Relaxed structures from a DFT study of interstitial H near the interface of amorphous Al2O3 on β-Ga2O3(-201)

They can include metastable forms and reference structures, such as a clean host or a free molecule. Learned potentials proposed many of the starting structures, and made any amorphous part.

A periodic cell (Al96Ga120HO324, charge -1), relaxed in HSE06:
541
Lattice="10.9108 10.5813 0 -10.2616 10.5813 0 0 0 25.3893" pbc="T T T"
Al 0.458 9.935 0.026
Al 0.796 20.534 0.014
Ga -4.624 8.688 0.108
Ga 5.965 8.685 0.099
Ga 3.663 6.66 0.205
Ga 3.991 17.241 0.213
Ga -0.711 2.274 0.329
Ga -0.392 12.838 0.345
Ga 1.689 4.226 0.447
Ga -2.43 10.725 0.424
Ga 8.17 10.727 0.431
Ga 2.003 14.819 0.431
O 3.369 4.859 0.833
O -5.146 6.942 0.771
O 5.438 6.946 0.768
O 3.69 15.436 0.82
O -2.989 9.079 1.027
O 7.6 9.08 1.022
O 0.969 2.679 1.104
O 0.395 5.514 1.072
O -5.833 9.947 1.106
O 4.756 9.951 1.107
O 1.305 13.253 1.078
O 0.713 16.096 1.07
O -2.198 6.132 1.167
O -0.67 11.047 1.176
O 9.928 11.055 1.169
O -6.387 12.485 1.236
O 4.201 12.487 1.241
O -4.06 14.596 1.164
O 6.525 14.592 1.161
O -1.877 16.714 1.167
O 2.61 7.689 1.297
O -0.102 8.49 1.319
O -8.739 10.426 1.317
O 1.842 10.426 1.322
O -3.612 12.013 1.267
O 6.97 12.007 1.27
O 2.933 18.268 1.297
O 0.223 19.074 1.321
O -1.772 3.379 1.431
O -1.447 13.963 1.421
Ga -4.139 5.888 2.01
Ga -3.817 16.473 2.005
Ga -5.926 14.344 2.084
Ga 4.657 14.342 2.08
Ga 1.035 7.185 2.246
Ga -1.901 8.026 2.179
Ga -7.374 9.275 2.161
Ga 3.212 9.276 2.161
Ga -8.193 12.181 2.227
Ga 2.394 12.184 2.229
Ga 1.357 17.771 2.25
Ga -1.576 18.61 2.177
Ga -5.198 11.372 2.402
Ga 5.389 11.372 2.413
Ga -1.211 4.942 2.479
Ga -2.996 13.482 2.479
Ga 7.59 13.48 2.479
Ga -0.886 15.528 2.476
Ga 0.254 10.108 2.626
Ga 0.578 20.689 2.62
O 4.935 5.316 3.119
O -3.476 7.365 3.142
O 7.111 7.367 3.14
O 5.254 15.896 3.114
O 2.76 3.211 3.16
O 3.08 13.795 3.158
O -0.697 6.714 3.263
O -6.95 10.968 3.298
O 3.636 10.969 3.301
O -4.762 13.106 3.333
O 5.824 13.107 3.337
O -0.373 17.296 3.265
O -2.926 4.639 3.364
O 2.07 6.03 3.435
O -6.303 8.186 3.422
O 4.284 8.188 3.422
O 1.479 8.833 3.414
O -1.339 9.454 3.445
O 9.247 9.457 3.443
O -2.596 15.217 3.363
O 2.393 16.612 3.434
O 1.804 19.415 3.414
O 0.618 1.074 3.484
O -4.138 10.257 3.508
O 6.45 10.256 3.514
O 0.941 11.662 3.48
O -0.069 3.931 3.582
O -1.942 12.348 3.604
O 8.643 12.348 3.608
O 0.257 14.511 3.574
Ga 3.781 6.497 3.953
Ga -4.604 8.537 4.01
Ga 5.984 8.536 4.012
Ga 4.104 17.077 3.956
Ga -0.581 2.263 4.147
Ga 1.657 4.356 4.069
Ga -0.259 12.848 4.148
Ga 1.979 14.939 4.07
Ga -2.475 10.685 4.153
Ga 8.113 10.684 4.159
Ga -0.825 6.878 5.135
Ga -0.502 17.461 5.136
Ga -3.022 4.766 5.211
Ga -7.064 11.1 5.154
Ga 3.523 11.1 5.157
Ga -4.879 13.225 5.192
Ga 5.706 13.227 5.195
Ga -2.696 15.347 5.21
Ga 1.386 8.951 5.252
Ga 1.708 19.536 5.252
O -1.319 5.205 5.729
O 0.856 7.276 5.74
O -7.515 9.43 5.748
O 3.072 9.43 5.748
O -5.363 11.538 5.713
O 5.223 11.54 5.717
O -3.184 13.661 5.749
O -0.992 15.787 5.728
O 1.179 17.859 5.741
O 7.401 13.663 5.753
O 1.504 4.483 5.935
O 3.676 6.601 5.863
O -4.717 8.703 5.896
O 5.871 8.705 5.897
O 1.827 15.065 5.936
O 3.998 17.182 5.866
O -0.709 2.386 5.998
O -4.168 5.956 5.961
O -1.968 8.049 5.957
O 0.216 10.161 5.994
O -2.57 10.835 5.995
O 8.015 10.836 6
O -8.191 12.29 5.975
O 2.396 12.291 5.977
O -0.384 12.968 5.998
O -6.027 14.416 5.951
O 4.558 14.417 5.956
O -3.841 16.538 5.958
O -1.643 18.633 5.96
O 0.538 20.743 5.997
Ga 4.858 5.382 6.945
Ga -6.483 8.351 6.941
Ga 4.106 8.351 6.94
Ga 0.508 1.135 6.991
Ga 2.685 3.251 6.977
Ga -0.292 4.142 6.988
Ga 1.906 6.231 6.956
Ga -3.528 7.489 6.962
Ga 7.059 7.49 6.963
Ga -1.349 9.587 6.988
Ga 9.237 9.589 6.994
Ga -4.327 10.482 6.973
Ga 6.26 10.485 6.977
Ga 0.833 11.715 6.989
Ga -2.151 12.609 7.013
Ga 8.435 12.61 7.016
Ga 3.009 13.833 6.98
Ga 0.032 14.724 6.989
Ga 5.181 15.964 6.951
Ga 2.229 16.814 6.959
O 2.529 7.785 7.946
O 2.851 18.367 7.95
O 0.921 2.904 7.997
O -1.856 3.578 8.007
O 3.111 5.028 7.987
O 0.35 5.664 7.995
O -5.308 7.129 7.98
O 5.282 7.13 7.977
O -3.124 9.231 7.99
O 7.462 9.235 7.996
O -5.871 9.896 7.969
O 4.716 9.897 7.971
O -0.942 11.361 8.005
O 9.642 11.364 8.01
O -3.715 12.03 7.994
O 6.87 12.033 8.001
O 1.246 13.486 7.998
O -1.531 14.159 8.004
O 3.432 15.61 7.993
O 0.674 16.247 7.998
O -2.495 6.424 8.219
O -0.308 8.521 8.22
O -8.713 10.644 8.221
O 1.874 10.644 8.22
O -6.531 12.77 8.208
O 4.053 12.772 8.215
O -4.362 14.901 8.211
O 6.222 14.902 8.219
O -2.17 17.006 8.219
O 0.016 19.105 8.226
Ga -3.006 4.764 8.808
Ga -0.802 6.849 8.794
Ga 1.388 8.961 8.773
Ga -7.017 11.088 8.764
Ga 3.569 11.088 8.767
Ga -4.852 13.229 8.788
Ga 5.732 13.229 8.797
Ga -2.681 15.345 8.803
Ga -0.479 17.432 8.797
Ga 1.712 19.544 8.779
Ga 5.184 7.258 9.846
Ga 0.801 3.046 9.86
Ga 2.995 5.155 9.86
Ga -5.41 7.255 9.851
Ga -3.228 9.361 9.856
Ga 7.358 9.369 9.861
Ga -1.054 11.488 9.864
Ga 9.529 11.496 9.869
Ga 1.124 13.624 9.86
Ga 3.312 15.736 9.866
O 0.317 1.358 10.401
O 2.505 3.47 10.392
O 4.688 5.589 10.422
O -3.716 7.682 10.414
O 6.875 7.688 10.417
O -1.536 9.803 10.405
O 9.05 9.812 10.413
O 0.644 11.936 10.401
O 2.824 14.052 10.403
O 5.005 16.168 10.431
O -0.356 4.239 10.637
O -6.574 8.438 10.63
O 4.022 8.446 10.618
O 1.269 9.088 10.631
O -4.389 10.567 10.607
O 6.2 10.577 10.62
O -7.13 11.217 10.622
O 3.457 11.218 10.627
O -2.21 12.69 10.63
O 8.375 12.696 10.645
O -4.952 13.351 10.648
O -0.034 14.818 10.636
O 1.59 19.672 10.637
O -3.104 4.89 10.673
O 1.842 6.342 10.662
O -0.905 6.987 10.657
O 5.628 13.353 10.659
O -2.775 15.474 10.668
O 2.163 16.921 10.678
O -0.581 17.573 10.661
Ga -5.937 9.988 11.628
Ga 4.652 9.99 11.631
Ga -8.9 10.869 11.632
Ga 1.686 10.862 11.632
Ga -3.77 12.107 11.639
Ga -1.908 3.662 11.666
Ga 0.273 5.768 11.688
Ga -2.691 6.632 11.709
Ga 2.468 7.878 11.659
Ga -0.494 8.735 11.665
Ga 6.815 12.115 11.658
Ga -6.719 12.999 11.661
Ga 3.863 12.995 11.669
Ga -1.587 14.236 11.656
Ga -4.548 15.115 11.707
Ga 6.029 15.114 11.715
Ga 0.59 16.348 11.691
Ga -2.36 17.219 11.712
Ga 2.784 18.461 11.679
Ga -0.168 19.325 11.672
O -2.058 8.181 12.649
O 0.12 10.293 12.615
O -8.275 12.409 12.621
O 2.31 12.399 12.629
O -6.126 14.552 12.642
O 0.448 20.883 12.626
O -4.264 6.077 12.693
O -7.71 9.627 12.676
O 2.878 9.613 12.67
O -5.519 11.753 12.699
O 5.059 11.758 12.72
O -3.317 13.882 12.728
O 7.256 13.884 12.743
O 4.451 14.549 12.658
O -3.931 16.66 12.688
O -1.732 18.77 12.656
O -0.857 2.588 12.838
O 1.32 4.687 12.849
O -1.464 5.419 12.766
O 0.687 7.539 12.782
O -4.895 8.912 12.828
O 5.697 8.922 12.833
O -2.731 11.024 12.825
O 7.857 11.037 12.844
O -0.54 13.159 12.827
O -1.132 16.008 12.77
O 1.013 18.131 12.792
O 3.481 6.857 12.932
O 1.625 15.261 12.86
O 3.79 17.431 12.96
Ga 0.836 3.014 13.403
Ga -3.214 9.354 13.415
Ga 7.377 9.363 13.425
Ga -1.04 11.484 13.352
Ga 9.552 11.497 13.361
Ga 1.148 13.584 13.398
Ga 2.988 5.164 13.457
Ga -5.422 7.279 13.47
Ga 5.173 7.282 13.46
Ga 3.292 15.736 13.464
Al 2.791 9.722 14.444
Al -7.797 9.782 14.451
Al -5.574 11.786 14.505
Al 4.992 11.787 14.53
Al -3.351 13.958 14.532
Al 7.21 13.963 14.547
Al -1.451 5.497 14.591
Al 0.558 7.638 14.6
Al -1.109 16.087 14.596
Al 0.889 18.246 14.611
O 4.448 10.146 14.934
O -6.123 10.151 14.926
O -3.946 12.333 14.972
O 6.619 12.339 14.998
O -2.042 3.881 15.063
O 0.187 5.968 15.099
O 1.62 10.819 15.143
O -1.692 14.462 15.056
O 0.524 16.573 15.116
O 0.75 2.984 15.231
O 2.157 8.227 15.16
O -8.939 10.905 15.164
O -1.172 11.563 15.184
O 9.426 11.577 15.194
O 1.062 13.481 15.221
O -4.563 15.104 15.195
O 5.993 15.114 15.22
O 2.481 18.863 15.163
O 2.933 5.101 15.258
O -2.573 6.683 15.302
O -5.242 7.375 15.309
O 5.359 7.377 15.3
O -3.313 9.49 15.251
O 7.274 9.502 15.261
O -6.705 12.892 15.31
O 3.204 15.622 15.269
O -2.234 17.266 15.311
O -0.604 8.757 15.392
O 3.851 12.886 15.371
O -0.266 19.367 15.41
Al -4.142 6.078 15.93
Al -3.813 16.647 15.904
Al 2.175 12.282 16.014
Al -2.956 11.268 16.118
Al 7.632 11.27 16.131
Al -8.362 12.399 16.061
Al -6.182 14.467 16.101
Al 4.388 14.479 16.114
Al -0.95 2.756 16.231
Al -5.021 9.061 16.16
Al 5.569 9.051 16.166
Al -0.092 10.351 16.173
Al 10.544 10.396 16.163
Al -0.625 13.317 16.212
Al 1.352 5.093 16.406
Al -2.135 8.298 16.422
Al 8.468 8.32 16.443
Al 1.693 15.75 16.456
Al 2.333 8.274 16.968
O -4.616 10.718 17.038
O -2.315 12.87 17.036
O 8.283 12.862 17.041
Al 2.663 18.92 16.971
O 0.117 1.412 17.133
O 5.947 10.706 17.051
O 0.43 11.943 17.125
O 2.589 3.942 17.248
O -0.147 4.201 17.198
O 3.94 9.029 17.245
O -1.871 10.22 17.236
O 0.231 14.754 17.184
O 1.509 6.732 17.349
O -3.844 8.087 17.33
O 6.756 8.088 17.339
O -6.629 9.054 17.252
O 8.704 10.224 17.254
O 1.828 17.386 17.34
O -3.636 5.259 17.395
O 1.035 9.435 17.445
O 2.987 14.774 17.439
O -3.331 15.835 17.377
O 1.375 20.077 17.445
O 2.92 11.596 17.547
O -7.639 11.62 17.56
O -1.287 7.209 17.689
O 5.424 14.11 17.677
O -5.243 14.159 17.693
O -0.951 17.776 17.708
Al -6.155 10.724 17.916
Al 4.405 10.697 17.915
Al -3.354 14.004 18.072
Al 7.307 13.989 18.094
Al -9.174 11.039 18.29
Al 1.395 10.984 18.282
Al -2.345 5.932 18.376
Al -2.061 16.524 18.353
Al 0.309 7.41 18.688
Al 4.138 14.691 18.738
Al 0.651 17.987 18.7
Al 3.567 4.078 18.759
Al -2.493 11.114 18.826
Al 8.106 11.092 18.847
Al -0.372 4.106 18.939
Al -0.063 14.679 18.914
O -2.141 4.236 18.988
O -1.81 14.839 18.965
Al -3.965 8.254 19.106
Al 6.616 8.253 19.113
O -3.654 12.497 19.142
O 6.942 12.479 19.16
H 2.012 4.452 19.458
O 4.227 5.536 19.632
O -0.049 5.797 19.59
O 2.098 7.878 19.619
O 0.436 16.315 19.558
O 2.424 18.478 19.623
O -3.113 6.794 19.716
O -5.665 8.301 19.721
O 4.909 8.324 19.693
O -3.049 9.617 19.702
O 7.529 9.608 19.721
O -5.855 10.97 19.652
O 4.679 11.003 19.664
O 4.48 16.129 19.686
O -2.784 17.376 19.718
O 0.333 2.807 19.868
O -0.287 8.596 19.909
O 9.439 11.23 19.933
O -1.148 11.264 19.904
O 0.766 13.449 19.862
O 0.042 19.153 19.925
O -9.11 10.744 19.951
O 1.471 10.745 19.953
O -6.7 13.411 20.047
O 3.797 13.503 19.999
Al 3.609 7.125 20.085
Al 3.919 17.744 20.134
Al 5.533 12.627 20.277
Al -5.049 12.65 20.282
Al 1.908 3.207 20.674
Al 1.221 9.081 20.849
Al -6.171 9.691 20.785
Al 4.393 9.679 20.782
Al 2.246 13.636 20.814
Al 1.553 19.698 20.831
Al -0.059 1.296 20.907
Al -1.535 9.593 20.859
Al 9.06 9.589 20.87
Al 0.247 11.844 20.902
O -4.402 14.288 21.008
O 6.116 14.283 20.976
Al 5.029 5.27 21.308
Al 0.272 5.843 21.33
Al 0.636 16.385 21.308
Al -2.621 6.481 21.39
Al 5.337 15.864 21.351
Al -2.286 17.058 21.391
O 1.979 15.224 21.667
O 1.544 4.68 21.775
O -6.517 6.843 21.819
O 4.086 6.851 21.778
O -7.675 9.412 21.755
O 2.899 9.422 21.765
O -1.033 15.8 21.839
O 1.553 1.924 21.889
O -1.39 5.234 21.878
O -1.945 8.012 21.911
O 0.001 10.235 21.921
O -1.609 18.588 21.915
O 0.347 20.814 21.93
O 0.877 7.356 22.004
O -4.842 12.042 21.98
O 5.734 12.038 21.974
O 1.877 12.399 21.954
O 1.224 17.875 22.008
O -4.199 6.232 22.073
O 6.398 6.229 22.072
O -5.057 9.304 22.088
O 5.523 9.304 22.074
O -0.786 12.778 22.249
O -1.13 2.191 22.263
O -2.449 10.505 22.343
O 8.138 10.49 22.356
O 4.262 4.399 22.744
Al -4.113 10.635 22.749
Al 6.471 10.622 22.747
Al -5.115 7.635 22.823
Al 5.467 7.626 22.805
Al -4.664 13.713 22.758
Al 5.921 13.698 22.763
O 4.601 14.972 22.774
Al -1.713 3.723 22.912
Al -1.391 14.305 22.907
Al 2.622 4.742 23.171
Al -1.007 11.212 23.214
Al 9.587 11.211 23.212
Al 2.96 15.336 23.164
O -3.413 3.685 23.504
Al -7.489 9.407 23.542
Al 3.098 9.404 23.548
O -3.079 14.275 23.517
Al 1.723 1.74 23.599
Al 0.978 7.368 23.734
Al -1.965 8.296 23.653
Al 2.046 12.296 23.674
Al 1.292 17.946 23.733
Al -1.644 18.89 23.653
O -3.674 7.965 23.983
O 6.91 7.97 23.973
O -7.227 11.117 24.068
O 3.361 11.108 24.101
O 2.367 13.985 24.146
O 2.063 3.394 24.176
O 2.198 6.135 24.224
O -0.724 7.036 24.24
O -6.329 8.154 24.188
O 4.259 8.151 24.177
O 2.508 16.704 24.221
O -0.408 17.626 24.243
O 0.243 1.036 24.346
O 1.527 8.946 24.272
O 1.852 19.524 24.263
O -0.859 4.127 24.436
O -1.171 9.716 24.41
O 9.425 9.723 24.413
O 0.553 11.604 24.363
O -5.007 12.999 24.41
O 5.58 12.984 24.411
O -0.524 14.725 24.416
O -4.418 10.493 24.503
O 6.164 10.485 24.497
O -2.011 12.242 24.688
O 8.571 12.244 24.696
Al 4.796 11.541 25.144
Al -5.802 11.557 25.124
Al -3.459 13.448 25.148
Al 7.127 13.441 25.148
Al -1.005 5.655 25.3
Al -0.688 16.241 25.295
